Relaxed point defects in Ba2ZnTeO2 (P4/mbm)

Each is one defect in a periodic cell, named by the atoms that it adds and removes. Nearby atoms may have rearranged, and its site needn't be the most stable one. Unless it was free, the lattice is the bulk crystal's, which may come from another functional.

One Zn vacancy (Ba40O40Te20Zn19, charge -2), relaxed in r2SCAN:
119
Lattice="0 0 -14.9786 6.0832 12.1664 -7.4893 12.1664 -6.0832 -7.4893" pbc="T T T"
Te 15.202 6.078 -26.208
Te 12.177 9.11 -26.199
Ba 15.259 3.029 -24.233
Ba 12.158 6.061 -24.21
O 13.727 -1.483 -22.47
Zn 15.105 -0.107 -22.471
O 13.937 1.437 -22.471
O 10.892 1.733 -22.47
Zn 12.365 2.878 -22.472
O 13.5 4.371 -22.47
O 10.42 4.796 -22.468
O 16.538 4.779 -22.47
Zn 15.186 6.041 -22.469
Zn 9.121 6.081 -22.466
O 7.827 7.372 -22.468
O 13.9 7.368 -22.471
O 10.846 7.821 -22.469
O 7.359 10.435 -22.469
Ba 12.167 -5.962 -20.746
Ba 9.245 -3.044 -20.741
Ba 12.167 -0.118 -20.748
Ba 9.18 3.049 -20.718
Ba 15.259 3.03 -20.706
Ba 6.089 6.107 -20.727
Ba 12.158 6.063 -20.728
Ba 9.072 9.12 -20.718
Te 9.117 -0.011 -18.721
Te 12.165 3.007 -18.738
Te 6.074 3.056 -18.739
Te 9.125 6.086 -18.703
Te 15.201 6.078 -18.733
Te 12.179 9.111 -18.736
Te 6.089 9.162 -18.741
Te 12.165 -3.045 -18.604
Ba 12.161 -6.074 -16.74
Ba 9.098 -3.058 -16.726
Ba 12.174 -0.012 -16.741
Ba 6.098 0.05 -16.727
Ba 2.925 3.043 -16.704
Ba 9.07 3.031 -16.728
Ba 15.158 3.053 -16.745
Ba 12.164 6.035 -16.742
Ba 6.084 6.129 -16.745
Ba 9.184 9.135 -16.727
O 10.855 -4.357 -14.979
Zn 6.024 -2.996 -14.98
Zn 12.165 -3.04 -14.978
O 7.38 -1.742 -14.98
O 13.477 -1.725 -14.978
O 4.374 -1.334 -14.978
O 10.448 -1.337 -14.979
Zn 3.078 -0.028 -14.98
Zn 9.168 -0.01 -14.976
O 1.789 1.257 -14.978
O 7.85 1.266 -14.98
O 13.876 1.305 -14.979
O 10.828 1.697 -14.981
O 4.774 1.761 -14.978
Zn 12.12 3.01 -14.984
Zn 5.907 3.241 -14.974
O 13.42 4.307 -14.98
O 7.407 4.363 -14.978
O 16.48 4.646 -14.979
O 4.482 4.809 -14.98
O 10.41 4.751 -14.979
Zn 9.118 6.081 -14.975
Zn 15.312 6.189 -14.973
O 7.835 7.42 -14.979
O 13.769 7.357 -14.977
O 10.844 7.808 -14.976
O 4.83 7.858 -14.982
Zn 12.345 8.927 -14.971
Zn 6.14 9.145 -14.984
O 7.422 10.468 -14.98
Ba 2.923 3.046 -13.253
Ba 12.159 -6.073 -13.218
Ba 9.097 -3.057 -13.233
Ba 12.172 -0.009 -13.217
Ba 6.095 0.052 -13.23
Ba 9.07 3.032 -13.231
Ba 15.158 3.055 -13.216
Ba 12.163 6.034 -13.215
Ba 6.082 6.134 -13.214
Ba 9.181 9.139 -13.229
Te 12.165 -3.043 -11.351
Te 9.124 6.083 -11.255
Te 3.046 0.008 -11.224
Te 9.118 -0.009 -11.247
Te 12.164 3.007 -11.217
Te 6.071 3.056 -11.222
Te 3.048 6.089 -11.226
Te 6.086 9.161 -11.215
Ba 12.164 -5.963 -9.211
Ba 9.243 -3.046 -9.214
Ba 12.165 -0.122 -9.212
Ba 6.072 -0.05 -9.237
Ba 9.177 3.046 -9.239
Ba 3.069 3.059 -9.236
Ba 6.089 6.104 -9.231
Ba 9.072 9.115 -9.24
O 10.606 -4.6 -7.488
O 7.396 -1.758 -7.486
O 4.318 -1.262 -7.486
O 10.376 -1.256 -7.489
Zn 3.002 0.017 -7.486
Zn 9.08 0.021 -7.48
O 1.718 1.339 -7.487
O 7.791 1.335 -7.488
O 4.786 1.744 -7.489
Zn 6.142 3 -7.487
O 7.404 4.349 -7.49
O 4.35 4.799 -7.487
Zn 3.062 6.125 -7.483
O 4.749 7.796 -7.491
Zn 5.886 9.288 -7.493
Ba 6.068 -0.047 -5.738
Ba 3.067 3.059 -5.741
Te 3.047 6.088 -3.754
Te 3.047 0.01 -3.745
